Relaxed structures from a DFT study of Li on Zn's site in ZnO (P63mc)

They can include metastable forms and reference structures, such as a clean host or a free molecule. Learned potentials proposed many of the starting structures, and made any amorphous part.

A periodic cell (LiO150Zn149, net moment 1 μB), relaxed in HSE06:
300
Lattice="16.2469 0 0 -8.1234 14.0702 0 0 0 15.663" pbc="T T T"
Zn 9.75 1.893 0
Zn -3.263 7.494 0
Zn 0.003 7.488 0.001
Zn -1.638 10.217 0.039
Zn 1.634 10.313 0.004
Zn 3.264 13.137 0.001
Zn 0.081 13.194 0.039
Li -3.523 13.29 0.109
O -0.004 1.878 1.982
O 3.248 1.879 1.98
O 6.502 1.88 1.988
O 9.747 1.876 1.984
O 12.995 1.876 1.983
O -1.626 4.692 1.983
O 1.622 4.693 1.982
O 4.872 4.693 1.98
O 8.123 4.692 1.984
O 11.372 4.69 1.984
O -3.25 7.505 1.984
O -0.001 7.509 1.983
O 3.247 7.506 1.983
O 6.496 7.505 1.983
O 9.747 7.503 1.984
O -4.876 10.313 1.988
O -1.625 10.315 1.991
O 1.622 10.319 1.985
O 4.871 10.319 1.983
O 8.12 10.318 1.98
O -6.502 13.132 1.98
O -3.248 13.131 1.979
O 0.003 13.134 1.991
O 3.244 13.131 1.983
O 6.495 13.132 1.982
Zn 1.627 0.936 2.597
Zn 4.875 0.914 2.586
Zn 8.117 0.949 2.618
Zn 11.372 0.939 2.61
Zn 14.622 0.938 2.606
Zn 3.25 3.748 2.602
Zn 0 3.752 2.606
Zn 6.495 3.752 2.604
Zn 9.746 3.754 2.609
Zn 12.997 3.752 2.608
Zn -1.626 6.567 2.61
Zn 1.625 6.566 2.609
Zn 4.873 6.566 2.606
Zn 8.121 6.567 2.607
Zn 11.369 6.567 2.609
Zn -3.262 9.38 2.618
Zn 0.003 9.38 2.624
Zn 3.25 9.379 2.611
Zn 6.498 9.381 2.606
Zn 9.746 9.383 2.604
Zn -4.853 12.205 2.586
Zn -1.658 12.213 2.594
Zn 1.626 12.191 2.624
Zn 4.874 12.194 2.609
Zn 8.127 12.196 2.602
O 1.622 0.94 4.587
O 4.874 0.941 4.588
O 8.125 0.938 4.6
O 11.372 0.938 4.595
O 14.62 0.939 4.593
O -0.002 3.754 4.593
O 3.248 3.755 4.59
O 6.498 3.756 4.592
O 9.748 3.752 4.595
O 12.996 3.753 4.594
O -1.625 6.567 4.595
O 1.623 6.568 4.595
O 4.872 6.568 4.593
O 8.122 6.567 4.594
O 11.372 6.566 4.595
O -3.248 9.379 4.6
O 0.001 9.38 4.603
O 3.248 9.381 4.596
O 6.496 9.381 4.593
O 9.745 9.379 4.592
O -4.877 12.192 4.588
O -1.62 12.191 4.591
O 1.625 12.194 4.603
O 4.871 12.195 4.595
O 8.12 12.194 4.59
Zn 0.001 1.875 5.213
Zn 3.25 1.875 5.205
Zn 6.493 1.878 5.211
Zn 9.749 1.878 5.221
Zn 12.998 1.877 5.218
Zn -1.625 4.689 5.218
Zn 1.624 4.689 5.216
Zn 4.872 4.69 5.215
Zn 8.122 4.691 5.217
Zn 11.372 4.69 5.219
Zn -3.251 7.503 5.221
Zn -0.001 7.502 5.223
Zn 3.249 7.504 5.219
Zn 6.498 7.505 5.217
Zn 9.746 7.505 5.217
Zn -4.879 10.322 5.211
Zn -1.627 10.322 5.221
Zn 1.626 10.317 5.226
Zn 4.874 10.319 5.219
Zn 8.122 10.319 5.215
Zn -6.498 13.132 5.205
Zn -3.251 13.133 5.201
Zn -0.005 13.131 5.221
Zn 3.251 13.134 5.223
Zn 6.499 13.133 5.216
O -0.002 1.877 7.201
O 3.247 1.877 7.194
O 6.499 1.878 7.199
O 9.749 1.877 7.207
O 12.997 1.877 7.205
O -1.626 4.69 7.205
O 1.624 4.69 7.203
O 4.873 4.691 7.202
O 8.123 4.691 7.204
O 11.372 4.69 7.205
O -3.25 7.503 7.207
O -0.001 7.503 7.209
O 3.249 7.504 7.206
O 6.498 7.505 7.204
O 9.747 7.504 7.204
O -4.876 10.317 7.199
O -1.625 10.318 7.21
O 1.625 10.318 7.211
O 4.873 10.319 7.206
O 8.122 10.319 7.202
O -6.501 13.134 7.194
O -3.248 13.132 7.195
O 0 13.132 7.21
O 3.25 13.133 7.209
O 6.498 13.133 7.203
Zn 1.625 0.938 7.821
Zn 4.871 0.939 7.813
Zn 8.121 0.942 7.824
Zn 11.373 0.94 7.83
Zn 14.623 0.938 7.827
Zn 3.249 3.75 7.824
Zn 0 3.751 7.827
Zn 6.497 3.752 7.826
Zn 9.746 3.754 7.829
Zn 12.997 3.752 7.828
Zn -1.626 6.565 7.83
Zn 1.625 6.564 7.829
Zn 4.874 6.565 7.828
Zn 8.122 6.567 7.828
Zn 11.37 6.566 7.829
Zn -3.255 9.38 7.824
Zn 0 9.378 7.829
Zn 3.252 9.379 7.831
Zn 6.5 9.38 7.828
Zn 9.747 9.381 7.826
Zn -4.877 12.196 7.813
Zn -1.629 12.196 7.827
Zn 1.626 12.195 7.829
Zn 4.876 12.194 7.829
Zn 8.125 12.195 7.824
O 1.625 0.938 9.808
O 4.872 0.941 9.8
O 8.122 0.942 9.813
O 11.372 0.939 9.817
O 14.622 0.939 9.814
O -0.001 3.752 9.814
O 3.249 3.751 9.811
O 6.498 3.752 9.812
O 9.747 3.754 9.815
O 12.997 3.752 9.815
O -1.626 6.566 9.817
O 1.625 6.565 9.816
O 4.874 6.565 9.814
O 8.123 6.566 9.814
O 11.371 6.566 9.815
O -3.254 9.379 9.813
O 0.002 9.377 9.818
O 3.251 9.379 9.818
O 6.499 9.38 9.814
O 9.748 9.381 9.812
O -4.877 12.194 9.8
O -1.625 12.194 9.821
O 1.628 12.194 9.818
O 4.876 12.194 9.816
O 8.124 12.194 9.811
Zn 0.003 1.874 10.437
Zn 3.25 1.874 10.437
Zn 6.491 1.876 10.439
Zn 9.747 1.879 10.438
Zn 12.999 1.877 10.439
Zn -1.624 4.688 10.439
Zn 1.626 4.686 10.437
Zn 4.873 4.688 10.438
Zn 8.12 4.69 10.439
Zn 11.372 4.691 10.438
Zn -3.253 7.503 10.438
Zn 0 7.499 10.438
Zn 3.251 7.501 10.439
Zn 6.499 7.504 10.438
Zn 9.746 7.507 10.439
Zn -4.878 10.325 10.439
Zn -1.628 10.31 10.422
Zn 1.627 10.317 10.437
Zn 4.877 10.318 10.439
Zn 8.125 10.32 10.438
Zn -6.497 13.133 10.437
Zn -3.263 13.14 10.419
Zn 0.005 13.139 10.422
Zn 3.254 13.134 10.438
Zn 6.503 13.133 10.437
O 0 1.876 12.423
O 3.25 1.871 12.419
O 6.493 1.871 12.421
O 9.747 1.876 12.425
O 12.997 1.876 12.426
O -1.625 4.69 12.426
O 1.625 4.688 12.424
O 4.873 4.688 12.424
O 8.12 4.689 12.425
O 11.372 4.69 12.424
O -3.25 7.504 12.425
O 0 7.502 12.427
O 3.249 7.503 12.426
O 6.498 7.505 12.425
O 9.747 7.508 12.425
O -4.872 10.325 12.421
O -1.626 10.314 12.42
O 1.624 10.319 12.428
O 4.874 10.318 12.426
O 8.125 10.32 12.424
O -6.494 13.133 12.419
O -3.249 13.132 12.407
O 0.003 13.135 12.42
O 3.251 13.133 12.427
O 6.501 13.133 12.424
Zn -1.64 12.203 12.94
Zn 8.118 0.949 13.045
Zn 11.373 0.942 13.049
Zn 14.625 0.938 13.049
Zn 0.001 3.749 13.049
Zn 3.251 3.744 13.048
Zn 9.745 3.756 13.047
Zn 12.996 3.753 13.049
Zn -1.628 6.564 13.049
Zn 1.627 6.56 13.047
Zn 4.876 6.562 13.049
Zn 8.123 6.566 13.049
Zn 11.368 6.567 13.047
Zn -3.262 9.379 13.045
Zn 0.002 9.375 13.038
Zn 3.253 9.378 13.047
Zn 6.503 9.38 13.048
Zn 1.63 12.195 13.038
Zn 4.88 12.195 13.047
Zn 8.131 12.197 13.048
Zn 1.627 0.936 13.051
Zn 4.868 0.932 13.091
Zn 6.495 3.745 13.053
Zn 9.752 9.386 13.053
Zn -4.872 12.202 13.091
O 1.621 0.94 15.035
O 4.87 0.941 15.038
O 8.125 0.948 15.034
O 11.368 0.938 15.037
O 14.618 0.939 15.035
O 6.501 3.749 15.037
O -0.003 3.754 15.035
O 3.245 3.757 15.033
O 9.747 3.758 15.033
O 12.995 3.753 15.036
O -1.628 6.57 15.037
O 1.625 6.568 15.034
O 4.874 6.566 15.035
O 8.123 6.566 15.035
O 11.367 6.564 15.033
O -3.257 9.374 15.034
O 0.002 9.381 15.034
O 3.248 9.381 15.035
O 6.499 9.38 15.035
O 9.752 9.379 15.037
O -1.424 12.078 14.954
O -4.879 12.195 15.037
O 1.624 12.192 15.034
O 4.872 12.193 15.034
O 8.117 12.195 15.033
Zn 3.265 1.868 15.65
Zn -6.485 13.122 15.65
Zn 0.002 1.874 15.659
Zn 6.462 1.858 15.661
Zn 12.997 1.878 15.66
Zn -1.626 4.689 15.66
Zn 1.625 4.686 15.66
Zn 4.875 4.685 15.656
Zn 8.118 4.69 15.66
Zn 11.371 4.691 15.661
Zn 3.253 7.501 15.66
Zn 6.5 7.504 15.659
Zn 9.745 7.509 15.66
Zn 4.879 10.316 15.66
Zn 8.129 10.32 15.656
Zn -4.877 10.358 15.661
Zn 6.502 13.134 15.66

A periodic cell (LiO150Zn149, charge -1), relaxed in HSE06:
300
Lattice="16.2469 0 0 -8.1234 14.0702 0 0 0 15.663" pbc="T T T"
Zn 0.005 1.872 -0.001
Zn 9.741 1.872 -0.001
Zn 12.997 1.876 0.001
Zn -1.625 4.69 0.001
Zn 1.627 4.684 -0.001
Zn 8.12 4.684 -0.001
Zn 11.372 4.69 0.001
Zn -3.25 7.511 -0.001
Zn -0.004 7.509 -0.001
Zn 9.751 7.509 -0.001
Li -3.25 13.132 -0.001
Zn 3.242 13.133 -0.001
Zn 6.504 13.133 -0.001
O -0.005 1.879 1.987
O 3.243 1.884 1.985
O 6.504 1.884 1.985
O 9.752 1.879 1.987
O 12.997 1.877 1.989
O -1.626 4.69 1.989
O 1.622 4.693 1.988
O 4.873 4.694 1.984
O 8.125 4.693 1.988
O 11.373 4.69 1.989
O -3.25 7.499 1.987
O 0.001 7.501 1.988
O 3.249 7.504 1.986
O 6.497 7.504 1.986
O 9.746 7.501 1.988
O -4.879 10.309 1.985
O -1.622 10.309 1.985
O 1.627 10.316 1.984
O 4.873 10.317 1.986
O 8.119 10.316 1.984
O -6.509 13.133 1.985
O -3.25 13.132 1.995
O 0.009 13.133 1.985
O 3.252 13.132 1.988
O 6.495 13.132 1.988
Zn 1.629 0.935 2.596
Zn 4.873 0.905 2.562
Zn 8.117 0.935 2.596
Zn 11.371 0.937 2.609
Zn 14.623 0.937 2.609
Zn 3.25 3.747 2.601
Zn 6.496 3.747 2.601
Zn 0.001 3.751 2.609
Zn 9.746 3.751 2.609
Zn 12.997 3.752 2.611
Zn -1.625 6.568 2.609
Zn 1.624 6.566 2.609
Zn 4.873 6.565 2.607
Zn 8.122 6.566 2.609
Zn 11.372 6.568 2.609
Zn -3.25 9.386 2.596
Zn -0.004 9.384 2.601
Zn 3.247 9.381 2.607
Zn 6.499 9.381 2.607
Zn 9.751 9.384 2.601
Zn -4.847 12.21 2.562
Zn -1.654 12.21 2.562
Zn 1.619 12.195 2.601
Zn 4.873 12.194 2.609
Zn 8.128 12.195 2.601
O 1.62 0.94 4.59
O 4.873 0.947 4.58
O 8.127 0.94 4.59
O 11.374 0.938 4.598
O 14.62 0.938 4.598
O -0.002 3.753 4.598
O 3.247 3.758 4.593
O 6.499 3.758 4.593
O 9.749 3.753 4.598
O 12.997 3.752 4.599
O -1.625 6.564 4.598
O 1.625 6.566 4.598
O 4.873 6.568 4.597
O 8.122 6.566 4.598
O 11.371 6.564 4.598
O -3.25 9.375 4.59
O 0.004 9.376 4.593
O 3.25 9.379 4.597
O 6.496 9.379 4.597
O 9.743 9.376 4.593
O -4.882 12.19 4.58
O -1.618 12.19 4.58
O 1.63 12.192 4.593
O 4.873 12.193 4.598
O 8.117 12.192 4.593
Zn 0.001 1.875 5.216
Zn 3.253 1.873 5.2
Zn 6.494 1.873 5.2
Zn 9.745 1.875 5.216
Zn 12.997 1.876 5.221
Zn -1.625 4.69 5.221
Zn 1.625 4.689 5.218
Zn 4.873 4.689 5.215
Zn 8.122 4.689 5.218
Zn 11.372 4.69 5.221
Zn -3.25 7.506 5.216
Zn -0.001 7.505 5.218
Zn 3.249 7.504 5.22
Zn 6.498 7.504 5.22
Zn 9.747 7.505 5.218
Zn -4.875 10.323 5.2
Zn -1.626 10.323 5.2
Zn 1.623 10.319 5.215
Zn 4.873 10.318 5.22
Zn 8.124 10.319 5.215
Zn -6.495 13.13 5.2
Zn -3.25 13.132 5.172
Zn -0.005 13.13 5.2
Zn 3.248 13.132 5.218
Zn 6.499 13.132 5.218
O -0.003 1.877 7.204
O 3.246 1.878 7.192
O 6.5 1.878 7.192
O 9.749 1.877 7.204
O 12.997 1.876 7.209
O -1.626 4.69 7.209
O 1.623 4.691 7.206
O 4.873 4.691 7.204
O 8.123 4.691 7.206
O 11.372 4.69 7.209
O -3.25 7.502 7.204
O 0 7.503 7.206
O 3.249 7.504 7.208
O 6.498 7.504 7.208
O 9.747 7.503 7.206
O -4.876 10.315 7.192
O -1.625 10.315 7.192
O 1.625 10.317 7.204
O 4.873 10.318 7.208
O 8.122 10.317 7.204
O -6.503 13.133 7.192
O -3.25 13.132 7.174
O 0.002 13.133 7.192
O 3.25 13.132 7.206
O 6.497 13.132 7.206
Zn 1.627 0.936 7.821
Zn 4.873 0.933 7.806
Zn 8.119 0.936 7.821
Zn 11.37 0.937 7.831
Zn 14.623 0.937 7.831
Zn 3.249 3.748 7.826
Zn 6.497 3.748 7.826
Zn 0 3.751 7.831
Zn 9.746 3.751 7.831
Zn 12.997 3.752 7.833
Zn -1.626 6.568 7.831
Zn 1.623 6.566 7.832
Zn 4.873 6.564 7.832
Zn 8.123 6.566 7.832
Zn 11.372 6.568 7.831
Zn -3.25 9.384 7.821
Zn -0.004 9.383 7.826
Zn 3.247 9.381 7.832
Zn 6.499 9.381 7.832
Zn 9.751 9.383 7.826
Zn -4.871 12.196 7.805
Zn -1.629 12.196 7.805
Zn 1.62 12.195 7.826
Zn 4.873 12.195 7.832
Zn 8.127 12.195 7.826
O 1.625 0.937 9.806
O 4.873 0.938 9.789
O 8.121 0.937 9.806
O 11.372 0.938 9.817
O 14.622 0.938 9.817
O 0 3.752 9.817
O 3.249 3.751 9.812
O 6.497 3.751 9.812
O 9.747 3.752 9.817
O 12.997 3.752 9.819
O -1.626 6.567 9.817
O 1.623 6.566 9.819
O 4.873 6.565 9.819
O 8.123 6.566 9.819
O 11.372 6.566 9.817
O -3.25 9.381 9.806
O -0.002 9.381 9.812
O 3.248 9.38 9.819
O 6.499 9.38 9.819
O 9.748 9.381 9.812
O -4.875 12.194 9.789
O -1.626 12.194 9.789
O 1.623 12.194 9.812
O 4.873 12.195 9.819
O 8.124 12.194 9.812
Zn 0.005 1.872 10.441
Zn 3.256 1.868 10.439
Zn 6.491 1.868 10.439
Zn 9.741 1.872 10.441
Zn 12.997 1.874 10.444
Zn -1.624 4.691 10.444
Zn 1.627 4.687 10.444
Zn 4.873 4.685 10.443
Zn 8.119 4.687 10.444
Zn 11.371 4.691 10.444
Zn -3.25 7.511 10.441
Zn -0.002 7.508 10.444
Zn 3.248 7.504 10.445
Zn 6.498 7.504 10.445
Zn 9.748 7.508 10.444
Zn -4.872 10.328 10.439
Zn -1.629 10.328 10.439
Zn 1.62 10.321 10.443
Zn 4.873 10.319 10.445
Zn 8.127 10.321 10.443
Zn -6.489 13.13 10.439
Zn -3.25 13.132 10.429
Zn -0.011 13.13 10.439
Zn 3.244 13.131 10.444
Zn 6.502 13.131 10.444
O 0 1.875 12.425
O 3.251 1.872 12.416
O 6.496 1.872 12.416
O 9.746 1.875 12.425
O 12.997 1.875 12.429
O -1.625 4.69 12.429
O 1.626 4.689 12.428
O 4.873 4.688 12.427
O 8.12 4.689 12.428
O 11.371 4.69 12.429
O -3.25 7.505 12.425
O 0 7.507 12.428
O 3.249 7.504 12.43
O 6.498 7.504 12.43
O 9.747 7.507 12.428
O -4.873 10.322 12.416
O -1.628 10.322 12.416
O 1.622 10.319 12.427
O 4.873 10.318 12.43
O 8.124 10.319 12.427
O -6.495 13.132 12.416
O -3.25 13.132 12.393
O -0.006 13.132 12.416
O 3.247 13.13 12.428
O 6.5 13.13 12.428
Zn 1.633 0.932 13.054
Zn 4.873 0.914 13.095
Zn 8.113 0.932 13.054
Zn 11.368 0.937 13.054
Zn 14.625 0.937 13.054
Zn 0.002 3.749 13.054
Zn 3.252 3.737 13.058
Zn 6.495 3.737 13.058
Zn 9.744 3.749 13.054
Zn 12.997 3.752 13.054
Zn -1.626 6.57 13.054
Zn 1.622 6.565 13.055
Zn 4.873 6.561 13.055
Zn 8.124 6.565 13.055
Zn 11.373 6.57 13.054
Zn -3.25 9.391 13.054
Zn -0.012 9.39 13.058
Zn 3.244 9.382 13.055
Zn 6.502 9.382 13.055
Zn 9.759 9.39 13.058
Zn -4.854 12.206 13.095
Zn -1.647 12.206 13.095
Zn 1.609 12.199 13.058
Zn 4.873 12.196 13.055
Zn 8.137 12.199 13.058
O 1.616 0.942 15.035
O 4.873 0.949 15.033
O 8.131 0.943 15.035
O 11.374 0.94 15.039
O 14.619 0.94 15.039
O -0.004 3.753 15.039
O 3.243 3.751 15.039
O 6.503 3.751 15.039
O 9.751 3.753 15.039
O 12.997 3.752 15.039
O -1.626 6.563 15.039
O 1.622 6.565 15.04
O 4.873 6.564 15.041
O 8.125 6.565 15.04
O 11.373 6.563 15.039
O -3.25 9.371 15.035
O -0.004 9.376 15.039
O 3.247 9.381 15.04
O 6.499 9.381 15.04
O 9.75 9.376 15.039
O -4.884 12.189 15.032
O -1.616 12.189 15.032
O 1.626 12.199 15.039
O 4.873 12.196 15.04
O 8.12 12.199 15.039
Zn 3.278 1.842 15.651
Zn 6.469 1.842 15.651
Zn 4.873 4.677 15.657
Zn 3.247 7.503 15.661
Zn 6.499 7.503 15.661
Zn 1.612 10.325 15.657
Zn 4.873 10.32 15.661
Zn 8.134 10.325 15.657
Zn -4.86 10.36 15.651
Zn -1.64 10.36 15.651
Zn -6.456 13.124 15.651
Zn -0.045 13.124 15.651

A periodic cell (LiO150Zn149, charge -1), relaxed in DD-r2SCAN (23.1% exact exchange):
300
Lattice="16.1289 0 0 -8.0644 13.968 0 0 0 15.5288" pbc="T T T"
Zn 12.902 1.862 -0.001
Zn -1.613 4.656 -0.001
Zn 11.289 4.656 -0.001
O -0.006 1.865 1.97
O 3.218 1.871 1.967
O 6.458 1.871 1.967
O 9.682 1.865 1.97
O 12.902 1.863 1.971
O -1.614 4.656 1.971
O 1.61 4.659 1.97
O 4.838 4.661 1.966
O 8.066 4.659 1.97
O 11.29 4.656 1.971
O -3.226 7.444 1.97
O 0.001 7.446 1.97
O 9.675 7.446 1.97
O 3.226 7.45 1.969
O 6.45 7.45 1.969
O -4.844 10.233 1.967
O -1.609 10.233 1.967
O 1.616 10.241 1.966
O 4.838 10.243 1.969
O 8.06 10.241 1.966
O -6.463 13.038 1.967
O -3.226 13.037 1.974
O 0.011 13.038 1.967
O 3.229 13.037 1.97
O 6.447 13.037 1.97
Zn 4.838 0.901 2.533
Zn -4.813 12.121 2.533
Zn -1.64 12.121 2.533
Zn 1.617 0.929 2.571
Zn 8.059 0.929 2.571
Zn 11.288 0.93 2.584
Zn 14.516 0.93 2.584
Zn 0.001 3.725 2.584
Zn 3.227 3.722 2.576
Zn 6.449 3.722 2.576
Zn 9.675 3.725 2.584
Zn 12.902 3.725 2.587
Zn -1.613 6.52 2.584
Zn 1.613 6.519 2.584
Zn 4.838 6.518 2.583
Zn 8.063 6.519 2.584
Zn 11.289 6.52 2.584
Zn -3.226 9.317 2.571
Zn -0.003 9.315 2.576
Zn 3.224 9.312 2.583
Zn 6.452 9.312 2.583
Zn 9.679 9.315 2.576
Zn 1.609 12.106 2.576
Zn 4.838 12.105 2.584
Zn 8.067 12.106 2.576
O 1.607 0.934 4.549
O 4.838 0.941 4.535
O 8.069 0.934 4.549
O -3.226 9.307 4.549
O -4.847 12.101 4.535
O -1.605 12.101 4.535
O 11.292 0.932 4.558
O 14.513 0.932 4.558
O -0.002 3.726 4.558
O 3.224 3.732 4.552
O 6.452 3.732 4.552
O 9.678 3.726 4.558
O 12.902 3.725 4.56
O -1.613 6.517 4.558
O 1.613 6.519 4.558
O 4.838 6.521 4.557
O 8.063 6.519 4.558
O 11.289 6.517 4.558
O 0.004 9.308 4.552
O 3.227 9.311 4.557
O 6.449 9.311 4.557
O 9.672 9.308 4.552
O 1.619 12.103 4.552
O 4.838 12.105 4.558
O 8.057 12.104 4.552
Zn 3.229 1.86 5.149
Zn 6.447 1.86 5.149
Zn -4.839 10.248 5.149
Zn -1.613 10.248 5.149
Zn -6.448 13.035 5.149
Zn -3.226 13.037 5.118
Zn -0.005 13.035 5.149
Zn 0.001 1.861 5.169
Zn 9.675 1.861 5.169
Zn 12.902 1.862 5.175
Zn -1.613 4.656 5.175
Zn 1.613 4.656 5.171
Zn 4.838 4.655 5.168
Zn 8.063 4.656 5.171
Zn 11.289 4.656 5.175
Zn 3.225 7.45 5.174
Zn 6.451 7.45 5.174
Zn -3.226 7.452 5.169
Zn -0.001 7.451 5.171
Zn 9.677 7.451 5.171
Zn 1.611 10.244 5.168
Zn 4.838 10.243 5.174
Zn 8.065 10.244 5.168
Zn 3.224 13.036 5.171
Zn 6.452 13.036 5.171
O -0.003 1.864 7.142
O 3.223 1.865 7.126
O 6.453 1.865 7.126
O 9.678 1.864 7.142
O 12.902 1.863 7.147
O -1.614 4.656 7.147
O 1.612 4.657 7.144
O 4.838 4.657 7.141
O 8.064 4.657 7.144
O 11.29 4.656 7.147
O -3.226 7.448 7.142
O 0 7.449 7.144
O 3.226 7.45 7.147
O 6.45 7.45 7.147
O 9.676 7.449 7.144
O -4.84 10.24 7.126
O -1.613 10.24 7.126
O 1.613 10.243 7.141
O 4.838 10.243 7.147
O 8.063 10.243 7.141
O -6.456 13.038 7.126
O -3.226 13.037 7.105
O 0.003 13.038 7.126
O 3.226 13.037 7.144
O 6.45 13.037 7.144
Zn 1.616 0.929 7.749
Zn 4.838 0.927 7.731
Zn 8.06 0.929 7.749
Zn -3.226 9.317 7.749
Zn -4.835 12.108 7.731
Zn -1.618 12.108 7.731
Zn 11.288 0.931 7.762
Zn 14.517 0.931 7.762
Zn 0.001 3.724 7.762
Zn 3.226 3.72 7.756
Zn 6.45 3.72 7.756
Zn 9.675 3.724 7.762
Zn 12.902 3.725 7.764
Zn -1.614 6.52 7.762
Zn 1.612 6.518 7.763
Zn 4.838 6.517 7.763
Zn 8.064 6.518 7.763
Zn 11.29 6.52 7.762
Zn -0.004 9.315 7.756
Zn 3.223 9.313 7.763
Zn 6.453 9.313 7.763
Zn 9.68 9.315 7.756
Zn 1.608 12.107 7.756
Zn 4.838 12.106 7.763
Zn 8.068 12.107 7.756
O 1.614 0.93 9.719
O 4.838 0.931 9.699
O 8.062 0.93 9.719
O 11.289 0.931 9.733
O 14.516 0.931 9.733
O 0 3.724 9.733
O 3.226 3.723 9.726
O 6.45 3.723 9.726
O 9.676 3.724 9.733
O 12.902 3.725 9.735
O -1.614 6.519 9.733
O 1.612 6.518 9.735
O 4.838 6.517 9.735
O 8.064 6.518 9.735
O 11.29 6.519 9.733
O -3.226 9.314 9.719
O -0.002 9.313 9.726
O 3.224 9.313 9.735
O 6.452 9.313 9.735
O 9.678 9.313 9.726
O -4.839 12.106 9.699
O -1.613 12.106 9.699
O 1.61 12.106 9.726
O 4.838 12.106 9.735
O 8.066 12.106 9.726
Zn 0.006 1.858 10.349
Zn 3.233 1.854 10.345
Zn 6.443 1.854 10.345
Zn 9.67 1.859 10.349
Zn -3.226 7.458 10.349
Zn -4.836 10.254 10.345
Zn -1.617 10.254 10.345
Zn -6.441 13.034 10.345
Zn -3.226 13.037 10.33
Zn -0.012 13.034 10.345
Zn 12.902 1.861 10.352
Zn -1.612 4.657 10.352
Zn 1.616 4.653 10.352
Zn 4.838 4.651 10.351
Zn 8.06 4.653 10.352
Zn 11.288 4.657 10.352
Zn 3.225 7.449 10.353
Zn 6.451 7.449 10.353
Zn -0.002 7.455 10.352
Zn 9.678 7.455 10.352
Zn 1.607 10.246 10.351
Zn 4.838 10.244 10.353
Zn 8.069 10.246 10.351
Zn 3.22 13.035 10.352
Zn 6.456 13.035 10.352
O 0.001 1.861 12.318
O 3.229 1.857 12.307
O 6.447 1.857 12.307
O 9.675 1.861 12.318
O 12.902 1.861 12.322
O -1.613 4.657 12.322
O 1.615 4.655 12.321
O 4.838 4.653 12.321
O 8.061 4.655 12.321
O 11.289 4.657 12.322
O 3.226 7.45 12.324
O 6.45 7.45 12.324
O -3.226 7.452 12.318
O 0 7.453 12.321
O 9.676 7.453 12.321
O -4.837 10.249 12.307
O -1.616 10.249 12.307
O 1.61 10.245 12.321
O 4.838 10.243 12.324
O 8.066 10.245 12.321
O -6.446 13.036 12.307
O -3.226 13.037 12.279
O -0.007 13.036 12.307
O 3.222 13.035 12.321
O 6.454 13.035 12.321
Zn 1.623 0.925 12.939
Zn 8.053 0.925 12.939
Zn 11.285 0.93 12.939
Zn 14.519 0.93 12.939
Zn 0.003 3.722 12.939
Zn 3.228 3.709 12.943
Zn 6.448 3.709 12.943
Zn 9.673 3.722 12.939
Zn 12.902 3.725 12.94
Zn -1.614 6.523 12.939
Zn 1.61 6.517 12.941
Zn 4.838 6.513 12.941
Zn 8.066 6.517 12.941
Zn 11.29 6.523 12.939
Zn -3.226 9.324 12.939
Zn -0.013 9.323 12.943
Zn 3.221 9.315 12.941
Zn 6.455 9.315 12.941
Zn 9.689 9.323 12.943
Zn 1.596 12.111 12.943
Zn 4.838 12.108 12.941
Zn 8.079 12.111 12.943
Zn 4.838 0.904 12.978
Zn -4.816 12.119 12.978
Zn -1.637 12.119 12.978
O 1.603 0.937 14.905
O 4.838 0.941 14.903
O 8.073 0.937 14.905
O 11.292 0.934 14.909
O 14.513 0.934 14.909
O -0.004 3.726 14.909
O 3.22 3.723 14.91
O 6.456 3.723 14.91
O 9.68 3.726 14.909
O 12.902 3.725 14.91
O -1.615 6.515 14.909
O 1.61 6.517 14.911
O 4.838 6.516 14.912
O 8.066 6.517 14.911
O 11.29 6.515 14.909
O -3.226 9.301 14.905
O -0.005 9.308 14.91
O 3.223 9.313 14.912
O 6.453 9.313 14.912
O 9.681 9.308 14.91
O -4.847 12.101 14.903
O -1.606 12.101 14.903
O 1.613 12.112 14.91
O 4.838 12.108 14.911
O 8.063 12.112 14.91
Zn 3.252 1.828 15.515
Zn 6.424 1.828 15.515
Zn 0.004 1.86 15.526
Zn 9.672 1.86 15.526
Zn 4.838 4.642 15.52
Zn 1.615 4.65 15.525
Zn 8.061 4.65 15.525
Zn 3.224 7.449 15.525
Zn 6.452 7.449 15.525
Zn -3.226 7.455 15.526
Zn -0.004 7.455 15.525
Zn 9.68 7.455 15.525
Zn 4.838 10.245 15.525
Zn -4.823 10.284 15.515
Zn -1.63 10.284 15.515
Zn 1.6 10.25 15.52
Zn 8.076 10.25 15.52
Zn -6.409 13.031 15.515
Li -3.226 13.037 15.526
Zn -0.044 13.031 15.515
Zn 3.219 13.038 15.525
Zn 6.457 13.038 15.525
